Relaxed structures: amorphous SiO2/HfO2 with an oxide layer of 75% Lu and 25% Ce

Each slab has the added oxide between SiO2 below and HfO2 above. Learned potentials melted, quenched and relaxed it. DFT then relaxed only its middle, for up to 12 steps.

A slab (Ce2Hf24Lu6O109Si24), relaxed in r2SCAN:
165
Lattice="10.5 0 0 0 10.5 0 0 0 29" pbc="T T F"
O 7.371 4.934 5.213
O 4.651 5.591 5.185
O 2.756 3.813 5.422
O 6.246 7.569 5.4
O 1.428 1.684 5.461
O 9.384 2.866 5.455
O 9.777 0.232 5.725
Si 6.162 5.963 5.702
O 4.251 1.66 5.887
Si 10.389 1.69 6.029
Si 8.045 3.649 6.042
Si 3.29 5.213 6.004
O 2.093 6.323 6.016
O 6.211 10.37 6.026
Si 2.782 2.344 6.109
O 6.855 2.518 6.065
O 8.3 8.687 6.173
Si 6.706 8.83 6.346
O 0.492 8.458 6.363
Si 5.757 1.38 6.5
Si 9.676 9.382 6.609
Si 1.117 7.121 7.055
O 6.214 5.723 7.308
O 8.59 4.231 7.482
O 3.717 4.89 7.534
O 10.267 6.33 7.541
O 10.495 1.789 7.661
O 2.528 2.356 7.728
O 6.161 8.542 7.843
O 5.701 1.542 8.113
O 9.468 9.701 8.179
O 0.676 4.146 8.345
Si 9.78 4.975 8.307
Si 5.046 5.304 8.34
O 2.06 7.514 8.326
Si 1.121 2.605 8.502
O 4.976 6.682 9.245
O 5.631 4.16 9.287
Si 5.965 0.735 9.489
Lu 7.331 6.848 9.615
O 4.994 9.966 9.618
O 7.573 0.436 9.701
O 9.076 5.335 9.704
Si 8.854 9.894 9.654
Si 4.898 8.354 9.872
O 1.113 2.274 10.041
Si 2.115 7.382 9.953
O 8.373 8.469 10.196
O 2.388 5.823 10.435
O 3.362 8.286 10.391
O 5.421 1.816 10.591
Si 5.511 3.412 10.738
O 0.765 7.873 10.662
O 10.077 10.268 10.683
O 5.997 8.039 11.009
O 4.199 4.093 11.442
Si 1.402 2.313 11.601
O 6.84 3.709 11.562
Si 2.875 4.978 11.717
O 7.74 6.244 11.75
Si 0.202 9.067 11.657
O 2.665 1.379 11.849
Ce 8.762 4.515 11.901
O 1.678 3.873 12.111
O 10.497 2.049 12.348
O 1.545 9.602 12.422
Lu 7.544 8.229 12.605
O 9.594 8.53 12.653
Si 2.673 0.144 12.929
O 2.973 5.784 13.107
O 4.173 10.008 13.091
O 8.304 2.464 13.496
O 9.683 5.096 13.739
Si 9.78 1.818 13.807
O 6.567 9.528 14.19
O 2.316 0.802 14.322
O 9.719 0.389 14.445
O 6.256 4.418 14.426
O 6.752 7.015 14.408
Si 5.147 10.323 14.368
Lu 1.213 4.584 14.451
Lu 4.667 5.783 14.49
O 5.435 1.383 14.605
Hf 6.88 2.691 14.846
O 0.134 2.74 14.883
Lu 8.165 5.717 15.331
O 3.224 4.477 15.465
O 9.447 7.36 15.484
Lu 0.949 0.27 15.748
O 4.641 9.558 15.738
O 1.431 8.433 15.882
Hf 6.387 8.284 16.016
O 8.195 3.581 16.052
O 4.684 7.107 16.133
Si 10.443 8.05 16.502
O 0.82 4.557 16.61
Hf 9.91 3.131 17.014
Hf 3.182 8.559 17
O 9.964 9.551 16.989
O 2.688 0.036 17.167
O 7.302 6.728 17.216
O 7.088 9.806 17.276
O 0.686 1.642 17.398
Hf 2.757 4.492 17.368
O 2.706 6.519 17.621
O 5.367 1.632 17.846
O 0.049 7.144 17.847
O 4.707 4.399 18.016
O 8.646 1.771 18.076
O 4.866 8.518 18.317
O 9.233 4.268 18.578
Hf 8.921 10.228 18.573
Hf 5.682 10.367 18.602
O 2.691 2.842 18.651
Hf 1.912 0.768 18.844
Ce 5.297 6.337 18.805
O 2.109 8.871 18.873
Hf 8.834 6.58 19.07
O 8.499 8.457 19.212
Hf 4.679 2.663 19.322
Hf 1.682 7.028 19.357
O 0.039 0.351 19.726
O 3.816 0.664 19.743
Hf 8.318 2.873 19.677
O 6.534 3.349 19.691
O 7.163 0.413 19.801
O 7.09 5.894 19.836
O 3.368 5.862 19.868
O 0.067 5.96 19.939
O 1.766 1.829 21.477
O 5.261 1.827 21.471
O 8.77 1.83 21.469
O 1.767 7.077 21.473
O 5.264 7.078 21.473
O 8.768 7.081 21.471
O 1.765 4.555 21.667
O 5.262 4.557 21.662
O 8.764 4.559 21.664
O 1.767 9.804 21.665
O 5.263 9.806 21.669
O 8.767 9.81 21.665
Hf 0.018 0.426 21.958
Hf 3.514 0.425 21.962
Hf 7.015 0.424 21.956
Hf 0.014 5.675 21.957
Hf 3.513 5.676 21.958
Hf 7.013 5.675 21.956
Hf 1.764 3.091 23.059
Hf 5.263 3.09 23.052
Hf 8.764 3.089 23.052
Hf 1.765 8.34 23.056
Hf 5.264 8.339 23.057
Hf 8.766 8.342 23.053
O 0.015 1.801 23.428
O 3.516 1.802 23.431
O 7.016 1.8 23.422
O 0.015 7.052 23.425
O 3.514 7.05 23.428
O 7.016 7.051 23.425
O 0.012 4.242 23.482
O 3.514 4.243 23.484
O 7.011 4.24 23.478
O 0.015 9.493 23.483
O 3.513 9.492 23.489
O 7.015 9.491 23.482

A slab (Ce2Hf24Lu6O109Si24), relaxed in r2SCAN:
165
Lattice="10.5 0 0 0 10.5 0 0 0 30" pbc="T T F"
O 0.847 8.879 5.494
O 0.932 1.259 5.71
O 0.265 6.257 5.821
O 2.784 7.264 5.836
Si 1.23 7.497 6.264
Si 0.783 10.255 6.345
O 1.045 3.868 6.415
O 5.348 8.243 6.446
O 8.918 4.305 6.483
O 4.71 5.647 6.574
Si 10.377 4.962 6.728
Si 4.135 7.156 6.693
Si 1.398 2.364 6.838
O 9.794 10.191 6.941
O 8.168 1.87 7.064
O 2.973 2.084 7.14
O 4.761 0.127 7.23
O 6.418 3.913 7.261
Si 7.937 3.423 7.438
O 7.31 9.97 7.446
O 2.071 10.156 7.363
Si 5.804 9.42 7.514
Si 8.584 0.428 7.688
Si 3.33 0.616 7.77
Si 5.347 4.935 7.889
O 1.03 7.616 7.893
O 0.608 2.029 8.22
O 10.328 5.417 8.29
O 3.703 7.353 8.252
O 4.253 4.157 8.799
O 5.888 6.121 8.912
O 8.192 3.64 9.011
O 5.713 8.797 9.018
Si 0.256 6.779 9.059
O 9.165 0.664 9.21
Si 4.938 7.411 9.308
O 3.46 0.611 9.377
Si 10.489 1.513 9.617
O 9.506 7.417 9.861
O 1.333 6.368 10.204
Si 3.938 3.831 10.347
O 1.086 0.675 10.439
O 10.179 2.839 10.482
Si 8.781 3.622 10.507
O 2.817 2.723 10.632
Si 2.645 1.083 10.694
O 5.968 0.783 10.919
O 4.575 7.443 10.864
O 5.395 3.51 10.96
O 8.998 5.098 11.151
O 3.462 5.161 11.205
Si 8.83 6.741 11.194
O 7.271 7.048 11.334
Si 6.279 2.232 11.473
O 7.804 2.761 11.46
Si 2.044 5.924 11.557
O 3.126 0.473 12.085
O 1.228 4.844 12.414
Ce 5.576 6.288 12.432
O 2.182 7.267 12.5
O 9.59 7.156 12.587
Lu 5.059 10.35 12.661
O 9.847 0.076 12.839
O 5.785 2.024 13.03
O 6.748 4.77 13.246
O 0.279 2.633 13.319
O 4.429 8.387 13.428
Lu 0.236 8.83 13.449
Si 1.069 3.967 13.753
Si 10.141 1.242 13.91
Si 3.133 7.544 13.858
Lu 8.423 5.591 14.044
O 7.062 7.224 14.115
O 6.885 9.945 14.053
O 3.717 6.094 14.312
O 2.429 3.592 14.553
O 8.811 1.731 14.732
O 0.048 4.889 14.707
Si 7.492 8.639 14.74
O 0.802 0.563 14.849
O 2.009 8.304 14.777
O 4.609 0.598 14.865
Ce 6.692 1.921 14.902
O 9.175 8.503 15
Lu 2.642 1.399 15.392
O 5.591 3.734 15.994
Lu 3.639 4.836 16.038
O 8.258 5.074 16.255
O 7.091 8.701 16.342
Hf 5.069 9.782 16.427
O 4.253 7.973 16.492
Hf 10.393 5.523 16.649
O 1.793 6.265 16.727
O 6.509 0.862 16.768
O 3.073 10.299 16.802
Hf 2.367 8.294 16.943
O 2.431 2.909 17.017
Hf 9.092 8.634 17.116
O 0.471 9.192 17.199
Hf 6.779 4.289 17.534
O 0.263 4.238 17.929
O 5.247 5.596 18
O 9.499 6.855 17.974
Si 1.416 3.131 18.253
O 7.924 2.72 18.446
O 5.335 9.909 18.502
O 8.648 9.944 18.464
O 0.364 1.921 18.583
O 5.264 2.731 18.596
Hf 6.462 1.175 18.791
O 2.508 8.733 18.989
Lu 0.985 10.388 19.046
O 7.466 5.236 19.323
O 2.288 3.607 19.517
O 2.748 0.831 19.779
Hf 5.708 6.146 19.851
Hf 9.253 2.389 19.975
Hf 9.088 6.222 20.028
Hf 3.986 9.646 19.999
Hf 3.902 2.638 20.1
O 7.474 7.606 20.148
O 7.73 0.914 20.355
Hf 8.371 9.395 20.361
O 9.858 4.335 20.507
O 10.014 8.044 20.494
O 10.211 0.647 20.617
O 5.123 0.917 20.571
O 5.005 4.42 20.619
O 4.902 7.883 20.553
O 3.763 2.627 22.216
O 9.01 2.625 22.213
O 3.758 6.119 22.218
O 9.007 6.119 22.22
O 3.761 9.618 22.22
O 9.009 9.616 22.218
O 1.036 2.621 22.413
O 6.287 2.62 22.408
O 1.033 6.12 22.422
O 6.284 6.119 22.416
O 1.035 9.618 22.416
O 6.285 9.619 22.413
Hf 5.173 0.87 22.702
Hf 10.424 0.87 22.7
Hf 5.17 4.369 22.701
Hf 10.42 4.37 22.705
Hf 5.17 7.867 22.702
Hf 10.421 7.869 22.708
Hf 2.508 2.62 23.8
Hf 7.757 2.62 23.797
Hf 2.506 6.118 23.805
Hf 7.755 6.118 23.803
Hf 2.506 9.618 23.803
Hf 7.755 9.618 23.801
O 1.36 0.871 24.226
O 3.801 0.872 24.172
O 6.61 0.871 24.226
O 9.049 0.872 24.167
O 1.358 4.368 24.232
O 3.799 4.369 24.175
O 6.608 4.368 24.226
O 9.049 4.368 24.177
O 1.358 7.871 24.236
O 3.798 7.869 24.173
O 6.607 7.87 24.229
O 9.048 7.869 24.178
